Relaxed structures: I41/amd ScVO4(100) on R-3c In5Cl9(10-11)

2 cells of ScVO4(100) on 1 of In5Cl9(10-11), with [011] along [1-10-1]; the film is strained by +0.1% and −0.2% in the plane and +0.2% along its normal. The learned potential PET-MAD placed the film on the substrate, for up to three pairs of terminations. DFT then relaxed up to 6 Å on each side of the interface, with the rest of the substrate held and the rest of the film rigid, and the same atoms of each slab alone.

The interface (36 Cl, 20 In, 96 O, 24 Sc and 24 V atoms), relaxed in r2SCAN+rVV10:
200
Lattice="9.1239 0 0 0.9469 9.0746 0 0 0 53.76" pbc="T T F"
Cl 2.368 8.565 6.644
Cl 8.801 2.598 8.319
Cl 7.977 8.559 8.278
In 0.363 0.292 8.616
In 4.637 7.398 8.736
Cl 7.328 5.295 9.634
Cl 1.488 6.905 9.679
Cl 2.474 0.838 9.84
In 6.17 2.388 9.905
In 8.195 7.344 10.582
Cl 8.372 0.577 11.173
In 0.986 3.683 11.286
Cl 4.034 5.155 11.27
Cl 6.075 8.334 11.344
In 2.754 8.055 12.75
Cl 6.969 3.365 12.798
Cl 8.946 6.507 12.771
Cl 3.715 2.031 12.933
In 4.828 4.351 13.44
Cl 0.462 1.792 14.204
In 6.438 0.298 14.364
Cl 2.397 4.783 14.364
Cl 5.573 6.396 14.523
In 2.574 2.32 15.288
Cl 5.006 3.199 15.805
Cl 1.011 7.575 15.818
Cl 3.379 0.112 15.916
In 8.263 4.694 15.857
Cl 7.639 1.594 17.329
Cl 1.83 3.206 17.427
In 3.701 6.087 17.387
Cl 6.959 7.582 17.44
In 9.39 8.461 17.957
Cl 6.392 4.385 18.722
In 4.58 1.408 18.881
Cl 9.568 5.998 18.881
Cl 2.378 8.989 19.041
In 7.136 6.431 19.805
In 0.307 2.8 20.31
Cl 3.199 3.926 20.275
Cl 8.234 8.761 20.332
Cl 4.967 7.414 20.353
Cl 7.817 5.704 22.023
In 1.946 6.914 21.971
Cl 2.732 0.896 22.347
Cl 5.917 2.485 22.28
In 3.576 3.306 22.64
Cl 1.214 3.966 23.026
In 6.182 8.518 23.111
Cl 4.366 5.555 23.39
Cl 0.999 8.931 24.439
In 6.845 4.307 24.627
Cl 3.74 2.622 25.118
In 1.91 0.966 25.429
Cl 4.471 8.162 25.647
Cl 0.378 2.935 26.188
O 2.188 1.179 27.54
O 5.463 2.896 27.542
O 7.256 5.795 27.501
O 1.39 7.478 27.542
O 2.856 3.721 28.577
O 4.738 5.506 28.611
O 7.897 8.272 28.57
O 4.794 0.438 28.68
O 8.819 0.977 28.7
Sc 0.98 2.698 28.713
V 4.582 3.778 28.658
O 0.685 5.014 28.676
V 8.081 4.986 28.703
V 9.621 8.323 28.675
V 3.087 0.384 28.772
Sc 6.616 1.578 28.85
O 7.865 3.284 28.799
Sc 2.494 6.091 28.827
Sc 6.09 7.165 28.834
O 3.82 7.777 28.86
O 7.376 5.798 30.05
O 2.433 1.199 30.104
O 5.228 3.045 30.071
O 1.136 7.562 30.076
O 0.765 2.995 30.826
O 2.784 5.763 30.838
O 6.854 1.23 30.852
O 5.805 7.551 30.853
V 7.634 0.416 32.144
O 0.206 0.494 32.13
Sc 2.052 1.558 32.141
Sc 5.577 2.699 32.122
O 7.432 3.749 32.109
V 9.133 3.813 32.121
V 3.55 4.957 32.141
O 5.247 5.032 32.133
O 9.372 5.498 32.127
Sc 7.097 6.085 32.128
Sc 1.488 7.228 32.124
O 3.338 8.284 32.138
V 5.036 8.365 32.146
O 4.341 0.969 32.17
O 3.3 3.28 32.165
O 8.336 7.812 32.168
O 6.929 1.231 33.449
O 2.841 5.769 33.449
O 0.717 3.019 33.451
O 5.752 7.557 33.451
O 2.359 1.235 34.208
O 5.285 3.011 34.206
O 7.395 5.772 34.208
O 1.196 7.548 34.206
V 3.07 0.42 35.524
O 4.767 0.497 35.523
O 8.916 0.976 35.527
Sc 6.615 1.551 35.526
Sc 1.03 2.692 35.526
O 7.849 3.271 35.528
O 2.88 3.749 35.522
V 4.576 3.826 35.524
O 0.678 5.034 35.523
V 8.105 4.957 35.524
O 4.827 5.513 35.527
Sc 2.527 6.088 35.526
Sc 6.065 7.23 35.526
O 3.76 7.808 35.528
O 7.915 8.286 35.522
V 9.611 8.363 35.524
O 2.367 1.231 36.844
O 5.279 3.019 36.846
O 7.402 5.769 36.844
O 1.19 7.557 36.846
O 6.921 1.235 37.604
O 0.723 3.011 37.602
O 2.833 5.772 37.604
O 5.758 7.548 37.602
V 7.631 0.42 38.92
O 0.204 0.497 38.919
O 4.354 0.976 38.923
Sc 2.053 1.551 38.922
Sc 5.592 2.692 38.922
O 3.287 3.271 38.923
O 7.442 3.749 38.918
V 9.138 3.826 38.919
V 3.543 4.957 38.92
O 5.24 5.034 38.919
O 9.389 5.513 38.923
Sc 7.089 6.088 38.922
Sc 1.503 7.23 38.922
O 8.322 7.808 38.923
O 3.354 8.286 38.918
V 5.05 8.363 38.919
O 6.929 1.231 40.24
O 0.717 3.019 40.242
O 2.841 5.769 40.24
O 5.752 7.557 40.242
O 2.359 1.235 40.999
O 5.285 3.011 40.998
O 7.395 5.772 40.999
O 1.196 7.548 40.998
V 3.078 0.421 42.301
O 4.775 0.483 42.308
O 8.905 0.966 42.304
Sc 6.63 1.538 42.33
Sc 1.02 2.704 42.33
O 7.863 3.279 42.303
O 2.873 3.76 42.307
V 4.57 3.823 42.302
O 0.687 5.021 42.308
V 8.113 4.958 42.301
O 4.817 5.504 42.304
Sc 2.541 6.075 42.33
Sc 6.056 7.241 42.33
O 3.775 7.816 42.303
O 7.909 8.297 42.307
V 9.605 8.361 42.302
O 2.337 1.246 43.603
O 5.313 2.999 43.603
O 7.373 5.783 43.603
O 1.225 7.537 43.603
O 6.921 1.217 44.394
O 0.726 3.025 44.392
O 2.833 5.754 44.394
O 5.761 7.562 44.392
Sc 2.016 1.593 45.604
Sc 5.641 2.637 45.602
Sc 7.051 6.131 45.604
Sc 1.552 7.174 45.602
O 0.227 0.45 45.826
V 7.625 0.434 45.776
O 4.313 0.979 45.828
O 3.336 3.257 45.821
O 7.426 3.787 45.825
V 9.152 3.801 45.778
V 3.537 4.971 45.776
O 5.263 4.987 45.826
O 9.349 5.516 45.828
O 8.371 7.795 45.821
O 3.338 8.324 45.825
V 5.064 8.338 45.778
O 6.824 1.324 46.924
O 0.833 2.91 46.925
O 2.735 5.862 46.924
O 5.869 7.448 46.925

The strained slab of I41/amd ScVO4(100) alone (96 O, 24 Sc and 24 V atoms), relaxed in r2SCAN+rVV10:
144
Lattice="9.1239 0 0 0.9469 9.0746 0 0 0 33.6" pbc="T T F"
O 2.305 1.389 7.096
O 5.439 2.973 7.095
O 7.339 5.925 7.096
O 1.35 7.51 7.096
V 3.105 0.5 8.249
O 4.834 0.514 8.213
O 8.92 1.044 8.211
O 7.944 3.319 8.215
O 2.907 3.849 8.21
V 4.637 3.863 8.247
V 8.141 5.037 8.249
O 0.746 5.051 8.213
O 4.832 5.582 8.211
O 3.856 7.856 8.215
O 7.943 8.387 8.21
V 9.672 8.4 8.247
Sc 6.626 1.655 8.413
Sc 1.118 2.706 8.416
Sc 2.537 6.192 8.413
Sc 6.154 7.244 8.415
O 2.413 1.272 9.636
O 5.325 3.095 9.636
O 7.449 5.809 9.636
O 1.237 7.632 9.636
O 6.94 1.31 10.422
O 0.8 3.057 10.424
O 2.852 5.847 10.422
O 5.836 7.594 10.424
O 0.26 0.549 11.716
V 7.687 0.482 11.719
O 4.394 1.03 11.719
Sc 2.109 1.605 11.694
Sc 5.63 2.763 11.694
O 3.344 3.34 11.72
O 7.479 3.82 11.714
V 9.177 3.887 11.718
V 3.598 5.019 11.719
O 5.296 5.086 11.716
O 9.429 5.567 11.719
Sc 7.145 6.143 11.694
Sc 1.542 7.3 11.694
O 8.379 7.877 11.72
O 3.39 8.357 11.714
V 5.088 8.425 11.718
O 6.975 1.292 13.025
O 0.763 3.081 13.028
O 2.886 5.83 13.025
O 5.798 7.618 13.028
O 2.405 1.296 13.785
O 5.33 3.072 13.783
O 7.44 5.833 13.785
O 1.242 7.609 13.783
V 3.115 0.481 15.101
O 4.812 0.558 15.1
O 8.961 1.037 15.104
Sc 6.661 1.612 15.103
Sc 1.075 2.754 15.103
O 7.894 3.332 15.105
O 2.926 3.81 15.099
V 4.622 3.887 15.101
V 8.15 5.019 15.101
O 0.724 5.095 15.1
O 4.873 5.574 15.104
Sc 2.572 6.149 15.103
Sc 6.111 7.291 15.103
O 3.806 7.87 15.105
O 7.961 8.347 15.099
V 9.657 8.425 15.101
O 2.413 1.292 16.421
O 5.324 3.081 16.423
O 7.448 5.83 16.421
O 1.236 7.618 16.423
O 6.967 1.296 17.181
O 0.768 3.072 17.179
O 2.878 5.833 17.181
O 5.803 7.609 17.179
V 7.677 0.481 18.497
O 0.25 0.558 18.496
O 4.399 1.037 18.5
Sc 2.099 1.612 18.499
Sc 5.637 2.754 18.498
O 3.332 3.332 18.5
O 7.488 3.81 18.495
V 9.183 3.887 18.496
V 3.588 5.019 18.497
O 5.285 5.095 18.496
O 9.435 5.574 18.5
Sc 7.134 6.149 18.499
Sc 1.549 7.291 18.498
O 8.368 7.87 18.5
O 3.399 8.347 18.495
V 5.095 8.425 18.496
O 6.975 1.292 19.817
O 0.763 3.081 19.819
O 2.886 5.83 19.817
O 5.798 7.618 19.819
O 2.405 1.296 20.576
O 5.33 3.072 20.575
O 7.44 5.833 20.576
O 1.242 7.609 20.575
V 3.123 0.482 21.878
O 4.821 0.545 21.884
O 8.951 1.028 21.881
Sc 6.675 1.599 21.907
Sc 1.066 2.765 21.907
O 7.909 3.34 21.88
O 2.919 3.821 21.884
V 4.615 3.885 21.879
V 8.159 5.019 21.878
O 0.732 5.082 21.884
O 4.862 5.565 21.881
Sc 2.587 6.136 21.907
Sc 6.101 7.302 21.907
O 3.82 7.877 21.88
O 7.954 8.359 21.884
V 9.651 8.422 21.879
O 2.383 1.307 23.179
O 5.359 3.061 23.18
O 7.418 5.844 23.179
O 1.27 7.598 23.18
O 6.967 1.278 23.971
O 0.771 3.086 23.969
O 2.878 5.816 23.971
O 5.807 7.623 23.969
Sc 2.062 1.655 25.181
Sc 5.686 2.698 25.178
Sc 7.097 6.192 25.181
Sc 1.598 7.235 25.178
O 0.273 0.511 25.403
V 7.671 0.495 25.352
O 4.359 1.04 25.405
O 3.382 3.318 25.398
O 7.472 3.848 25.402
V 9.198 3.862 25.355
V 3.582 5.032 25.352
O 5.308 5.048 25.403
O 9.394 5.577 25.405
O 8.417 7.856 25.398
O 3.383 8.386 25.402
V 5.109 8.399 25.355
O 6.869 1.386 26.501
O 0.879 2.972 26.502
O 2.781 5.923 26.501
O 5.914 7.509 26.502

The interface (36 Cl, 20 In, 96 O, 24 Sc and 24 V atoms), relaxed in r2SCAN+rVV10:
200
Lattice="9.1239 0 0 0.9469 9.0746 0 0 0 53.76" pbc="T T F"
Cl 1.938 8.443 6.594
In 9.223 5.989 7.2
Cl 8.779 2.614 8.228
Cl 7.958 8.536 8.338
In 0.42 0.363 8.702
Cl 7.39 5.328 9.65
Cl 1.449 6.865 9.68
Cl 2.513 0.908 9.814
In 5.847 2.306 10.023
In 8.152 7.384 10.7
Cl 8.446 0.589 11.153
Cl 4.066 5.149 11.36
In 0.988 3.638 11.475
Cl 6.117 8.448 11.486
In 2.993 8.046 12.617
Cl 8.98 6.526 12.828
Cl 6.954 3.341 12.862
Cl 3.7 2.031 13.011
In 4.828 4.351 13.535
Cl 0.462 1.792 14.299
In 6.438 0.298 14.459
Cl 2.397 4.783 14.459
Cl 5.573 6.396 14.618
In 2.574 2.32 15.383
Cl 5.006 3.199 15.9
Cl 1.011 7.575 15.913
Cl 3.379 0.112 16.011
In 8.263 4.694 15.953
Cl 7.639 1.594 17.424
Cl 1.83 3.206 17.521
In 3.701 6.087 17.482
Cl 6.959 7.582 17.535
In 9.39 8.461 18.052
Cl 6.392 4.385 18.817
In 4.58 1.408 18.976
Cl 9.568 5.998 18.976
Cl 2.378 8.989 19.135
In 7.136 6.431 19.9
Cl 8.252 8.737 20.431
Cl 5.005 7.478 20.541
Cl 3.042 4.287 20.552
In 8.93 2.806 20.907
In 1.986 7.116 21.726
Cl 5.791 2.308 21.922
Cl 2.571 1.095 22.14
Cl 7.851 5.611 22.074
In 3.825 3.504 22.743
In 5.929 8.59 23.213
Cl 1.334 3.893 23.502
Cl 8.446 0.92 23.59
Cl 4.578 5.562 23.723
In 1.506 1.411 24.535
Cl 3.877 2.242 25.021
Cl 2.965 8.191 25.077
In 9.208 6.011 25.722
Cl 0.545 2.679 26.508
O 2.547 0.742 27.732
O 5.634 2.307 27.736
O 7.597 5.308 27.704
O 1.441 6.814 27.68
O 9.09 0.418 28.817
O 3.078 3.276 28.796
O 5.056 4.937 28.84
O 4.002 7.198 28.837
O 8.132 7.757 28.83
Sc 1.3 2.094 28.945
V 4.817 3.225 28.858
V 9.846 7.78 28.875
V 4.232 8.918 28.901
O 5.968 8.901 28.86
Sc 6.793 1.021 29.042
O 8.027 2.729 29.039
V 8.303 4.413 28.952
O 0.892 4.456 28.988
Sc 2.735 5.515 29.045
Sc 6.304 6.637 29.059
O 2.598 0.626 30.272
O 5.428 2.451 30.269
O 7.583 5.252 30.276
O 1.411 7.04 30.259
O 0.98 2.423 31.038
O 3.024 5.234 31.047
O 7.082 0.671 31.05
O 5.97 6.985 31.052
Sc 2.261 0.989 32.318
Sc 5.796 2.138 32.324
O 7.646 3.19 32.319
V 9.349 3.25 32.326
V 3.763 4.395 32.347
O 5.46 4.456 32.348
O 9.596 4.935 32.33
Sc 7.302 5.52 32.339
Sc 1.698 6.671 32.326
V 8.79 8.928 32.345
O 1.361 9.002 32.339
O 4.55 0.41 32.362
O 3.501 2.721 32.355
O 8.544 7.246 32.352
O 3.541 7.735 32.359
V 5.236 7.808 32.357
O 7.136 0.665 33.652
O 0.924 2.454 33.654
O 3.048 5.203 33.652
O 5.96 6.991 33.654
O 2.567 0.669 34.412
O 5.492 2.445 34.41
O 7.602 5.206 34.412
O 1.403 6.982 34.41
O 9.123 0.41 35.731
Sc 6.823 0.985 35.73
Sc 1.237 2.127 35.729
O 8.056 2.705 35.731
O 3.088 3.183 35.726
V 4.783 3.26 35.727
V 8.312 4.391 35.728
O 0.885 4.468 35.727
O 5.035 4.947 35.731
Sc 2.734 5.522 35.73
Sc 6.273 6.664 35.729
O 3.968 7.242 35.731
O 8.123 7.72 35.726
V 9.819 7.798 35.727
V 4.224 8.929 35.728
O 5.921 9.006 35.727
O 2.574 0.665 37.048
O 5.486 2.454 37.05
O 7.61 5.203 37.048
O 1.398 6.991 37.05
O 7.129 0.669 37.807
O 0.93 2.445 37.806
O 3.04 5.206 37.807
O 5.965 6.982 37.806
O 4.561 0.41 39.127
Sc 2.261 0.985 39.125
Sc 5.799 2.127 39.125
O 3.494 2.705 39.127
O 7.649 3.183 39.121
V 9.345 3.26 39.123
V 3.75 4.391 39.124
O 5.447 4.468 39.123
O 9.597 4.947 39.127
Sc 7.296 5.522 39.125
Sc 1.711 6.664 39.125
O 8.53 7.242 39.127
O 3.561 7.72 39.121
V 5.257 7.798 39.123
V 8.786 8.929 39.124
O 1.359 9.006 39.123
O 7.136 0.665 40.444
O 0.924 2.454 40.446
O 3.048 5.203 40.444
O 5.96 6.991 40.446
O 2.567 0.669 41.203
O 5.492 2.445 41.202
O 7.602 5.206 41.203
O 1.403 6.982 41.202
O 9.113 0.401 42.508
Sc 6.837 0.972 42.534
Sc 1.228 2.138 42.534
O 8.07 2.713 42.507
O 3.081 3.194 42.511
V 4.777 3.257 42.506
V 8.321 4.392 42.505
O 0.894 4.455 42.511
O 5.024 4.938 42.508
Sc 2.749 5.509 42.534
Sc 6.263 6.675 42.534
O 3.982 7.25 42.507
O 8.116 7.732 42.511
V 9.812 7.795 42.506
V 4.232 8.929 42.505
O 5.929 8.992 42.511
O 2.545 0.68 43.806
O 5.521 2.434 43.806
O 7.58 5.217 43.806
O 1.432 6.971 43.806
O 7.129 0.651 44.597
O 0.933 2.459 44.596
O 3.04 5.189 44.597
O 5.969 6.996 44.596
Sc 2.223 1.028 45.808
Sc 5.848 2.071 45.805
Sc 7.259 5.565 45.808
Sc 1.76 6.608 45.805
O 4.521 0.413 46.032
O 3.543 2.691 46.024
O 7.634 3.221 46.029
V 9.36 3.235 45.981
V 3.744 4.405 45.979
O 5.47 4.421 46.03
O 9.556 4.95 46.032
O 8.579 7.229 46.024
O 3.545 7.758 46.029
V 5.271 7.772 45.981
V 8.78 8.942 45.979
O 1.381 8.959 46.03
O 7.031 0.759 47.128
O 1.041 2.345 47.129
O 2.943 5.296 47.128
O 6.076 6.882 47.129
